Relaxed structures from a DFT study of these cases:
- Ru (P63/mmc)
- pseudomorphic Ru on Re(0001)

They can include metastable forms and reference structures, such as a clean host or a free molecule. Learned potentials proposed many of the starting structures, and made any amorphous part.

Whole layers (Re8Ru), relaxed in r2SCAN+rVV10 with the first 2 atoms held:
9
Lattice="2.7515 0 0 1.3758 2.3829 0 0 0 37.6" pbc="T T F"
Re 0 0 2
Re 2.752 1.589 4.226
Re 0 0 6.47
Re 2.752 1.589 8.692
Re 0 0 10.911
Re 2.752 1.589 13.173
Re 0 0 15.349
Re 2.752 1.589 17.64
Ru 0 0 19.655

Whole layers (Re8Ru), relaxed in r2SCAN+rVV10 with the first 2 atoms held:
9
Lattice="2.7515 0 0 1.3758 2.3829 0 0 0 37.6" pbc="T T F"
Re 0 0 2
Re 2.752 1.589 4.226
Re 0 0 6.467
Re 2.752 1.589 8.694
Re 0 0 10.904
Re 2.751 1.588 13.179
Re 0 0 15.338
Re 2.751 1.588 17.685
Ru 1.376 0.794 19.712

Whole layers (Re8Ru), relaxed in PBEsol with the first 2 atoms held:
9
Lattice="2.7509 0 0 1.3755 2.3824 0 0 0 37.5917" pbc="T T F"
Re 0 0 2
Re 2.751 1.588 4.225
Re 0 0 6.465
Re 2.751 1.588 8.679
Re 0 0 10.898
Re 2.751 1.588 13.146
Re 0 0 15.325
Re 2.751 1.588 17.607
Ru 0 0 19.618

Whole layers (Re8Ru), relaxed in rev-vdW-DF2 with the first 2 atoms held:
9
Lattice="2.7676 0 0 1.3838 2.3968 0 0 0 37.82" pbc="T T F"
Re 0 0 2.012
Re 2.768 1.598 4.251
Re 0 0 6.502
Re 2.768 1.598 8.727
Re 0 0 10.959
Re 2.768 1.598 13.218
Re 0 0 15.409
Re 2.768 1.598 17.7
Ru 0 0 19.726

Whole layers (Re8Ru), relaxed in RPBE with the first 2 atoms held:
9
Lattice="2.7849 0 0 1.3924 2.4118 0 0 0 38.0565" pbc="T T F"
Re 0 0 2.024
Re 2.785 1.608 4.278
Re 0 0 6.545
Re 2.785 1.608 8.79
Re 0 0 11.035
Re 2.785 1.608 13.318
Re 0 0 15.521
Re 2.785 1.608 17.834
Ru 0 0 19.872

Whole layers (Re8Ru2, net moment 0.5 μB), relaxed in r2SCAN+rVV10 with the first 2 atoms held:
10
Lattice="2.7515 0 0 1.3758 2.3829 0 0 0 37.6" pbc="T T F"
Re 0 0 2
Re 2.752 1.589 4.226
Re 0 0 6.486
Re 2.751 1.589 8.678
Re 2.751 0 10.938
Re 2.751 1.589 13.136
Re 2.751 0 15.395
Re 2.751 1.589 17.571
Ru 0 0 19.793
Ru 1.376 0.794 21.849

Whole layers (Re8Ru2), relaxed in r2SCAN+rVV10 with the first 2 atoms held:
10
Lattice="2.7515 0 0 1.3758 2.3829 0 0 0 37.6" pbc="T T F"
Re 0 0 2
Re 2.752 1.589 4.226
Re 2.75 0.001 6.473
Re 2.749 1.59 8.689
Re 2.748 0.002 10.918
Re 2.747 1.591 13.161
Re 2.747 0.003 15.366
Re 2.747 1.592 17.615
Ru 2.748 0.003 19.752
Ru 2.748 1.591 21.783

Whole layers (Re8Ru2), relaxed in PBEsol with the first 2 atoms held:
10
Lattice="2.7509 0 0 1.3755 2.3824 0 0 0 37.5917" pbc="T T F"
Re 0 0 2
Re 2.751 1.588 4.225
Re 0 0 6.467
Re 2.751 1.588 8.677
Re 1.376 2.382 10.906
Re 2.752 1.588 13.137
Re 1.377 2.382 15.345
Re 2.752 1.587 17.582
Ru 1.377 2.381 19.719
Ru 2.753 1.587 21.743

Whole layers (Re8Ru2), relaxed in rev-vdW-DF2 with the first 2 atoms held:
10
Lattice="2.7676 0 0 1.3838 2.3968 0 0 0 37.82" pbc="T T F"
Re 0 0 2.012
Re 2.768 1.598 4.251
Re 2.767 0 6.505
Re 2.767 1.598 8.725
Re 2.767 0 10.966
Re 2.767 1.598 13.209
Re 2.767 0.001 15.428
Re 2.767 1.598 17.677
Ru 2.767 0 19.827
Ru 2.767 1.598 21.868

Whole layers (Re8Ru2), relaxed in RPBE with the first 2 atoms held:
10
Lattice="2.7849 0 0 1.3924 2.4118 0 0 0 38.0565" pbc="T T F"
Re 0 0 2.024
Re 2.785 1.608 4.278
Re 1.393 2.411 6.549
Re 2.787 1.607 8.786
Re 1.395 2.41 11.043
Re 2.788 1.606 13.306
Re 1.396 2.41 15.54
Re 2.789 1.605 17.807
Ru 1.397 2.409 19.973
Ru 2.79 1.605 22.034

Whole layers (Re8Ru3), relaxed in r2SCAN+rVV10 with the first 2 atoms held:
11
Lattice="2.7515 0 0 1.3758 2.3829 0 0 0 37.6" pbc="T T F"
Re 0 0 2
Re 2.752 1.589 4.226
Re 2.75 0.002 6.483
Re 2.748 1.592 8.682
Re 2.747 0.004 10.932
Re 2.746 1.594 13.146
Re 2.744 0.007 15.383
Re 2.743 1.597 17.601
Ru 2.742 0.01 19.747
Ru 2.741 1.599 21.882
Ru 2.741 0.011 23.891

Whole layers (Re8Ru3, net moment 0.5 μB), relaxed in r2SCAN+rVV10 with the first 2 atoms held:
11
Lattice="2.7515 0 0 1.3758 2.3829 0 0 0 37.6" pbc="T T F"
Re 0 0 2
Re 2.752 1.589 4.226
Re 0 0 6.476
Re 2.752 1.589 8.69
Re 0 0 10.921
Re 2.752 1.589 13.162
Re 0.001 0 15.362
Re 2.752 1.589 17.622
Ru 0.001 0 19.716
Ru 2.752 1.589 21.923
Ru 1.377 0.794 23.958

Whole layers (Re8Ru3), relaxed in PBEsol with the first 2 atoms held:
11
Lattice="2.7509 0 0 1.3755 2.3824 0 0 0 37.5917" pbc="T T F"
Re 0 0 2
Re 2.751 1.588 4.225
Re 2.749 0.001 6.473
Re 2.749 1.59 8.67
Re 2.747 0.003 10.912
Re 2.747 1.592 13.124
Re 2.746 0.005 15.354
Re 2.745 1.594 17.569
Ru 2.744 0.006 19.711
Ru 2.744 1.595 21.838
Ru 2.744 0.007 23.843

Whole layers (Re8Ru3), relaxed in rev-vdW-DF2 with the first 2 atoms held:
11
Lattice="2.7676 0 0 1.3838 2.3968 0 0 0 37.82" pbc="T T F"
Re 0 0 2.012
Re 2.768 1.598 4.251
Re 0 0 6.511
Re 2.768 1.598 8.717
Re 1.384 2.396 10.973
Re 2.769 1.597 13.194
Re 1.386 2.395 15.438
Re 2.77 1.595 17.661
Ru 1.387 2.393 19.817
Ru 2.772 1.594 21.961
Ru 1.388 2.392 23.982

Whole layers (Re8Ru3), relaxed in RPBE with the first 2 atoms held:
11
Lattice="2.7849 0 0 1.3924 2.4118 0 0 0 38.0565" pbc="T T F"
Re 0 0 2.024
Re 2.785 1.608 4.278
Re 1.393 2.411 6.555
Re 2.786 1.607 8.779
Re 1.394 2.41 11.052
Re 2.787 1.606 13.292
Re 1.395 2.409 15.55
Re 2.788 1.605 17.793
Ru 1.396 2.409 19.964
Ru 2.788 1.605 22.134
Ru 1.396 2.408 24.172

Whole layers (Re8Ru), relaxed in r2SCAN+rVV10 with the first 2 atoms held:
9
Lattice="2.7515 0 0 1.3758 2.3829 0 0 0 37.6" pbc="T T F"
Re 0 0 2
Re 2.752 1.589 4.226
Re 0 0 6.475
Re 2.751 1.589 8.689
Re 2.751 0 10.917
Re 2.751 1.589 13.162
Re 2.751 0 15.346
Ru 2.751 1.589 17.562
Re 2.751 0 19.619

Whole layers (Re8Ru), relaxed in r2SCAN+rVV10 with the first 2 atoms held:
9
Lattice="2.7515 0 0 1.3758 2.3829 0 0 0 37.6" pbc="T T F"
Re 0 0 2
Re 2.752 1.589 4.226
Re 1.376 2.382 6.471
Re 2.752 1.588 8.694
Re 1.376 2.381 10.912
Re 2.751 1.587 13.175
Re 1.376 2.381 15.335
Ru 2.752 1.586 17.6
Re 1.376 0.792 19.671

Whole layers (Re8Ru), relaxed in PBEsol with the first 2 atoms held:
9
Lattice="2.7509 0 0 1.3755 2.3824 0 0 0 37.5917" pbc="T T F"
Re 0 0 2
Re 2.751 1.588 4.225
Re 2.75 0 6.468
Re 2.75 1.589 8.677
Re 2.749 0.001 10.903
Re 2.749 1.589 13.138
Re 2.749 0.001 15.324
Ru 2.748 1.59 17.528
Re 2.747 0.002 19.583

Whole layers (Re8Ru), relaxed in rev-vdW-DF2 with the first 2 atoms held:
9
Lattice="2.7676 0 0 1.3838 2.3968 0 0 0 37.82" pbc="T T F"
Re 0 0 2.012
Re 2.768 1.598 4.251
Re 2.767 0 6.506
Re 2.767 1.598 8.725
Re 2.767 0.001 10.964
Re 2.766 1.599 13.211
Re 2.766 0.001 15.407
Ru 2.766 1.599 17.625
Re 2.766 0.001 19.694

Whole layers (Re8Ru), relaxed in RPBE with the first 2 atoms held:
9
Lattice="2.7849 0 0 1.3924 2.4118 0 0 0 38.0565" pbc="T T F"
Re 0 0 2.024
Re 2.785 1.608 4.278
Re 2.783 0.001 6.549
Re 2.782 1.609 8.787
Re 2.781 0.002 11.039
Re 2.78 1.611 13.309
Re 2.779 0.003 15.516
Ru 2.778 1.612 17.762
Re 2.778 0.004 19.841
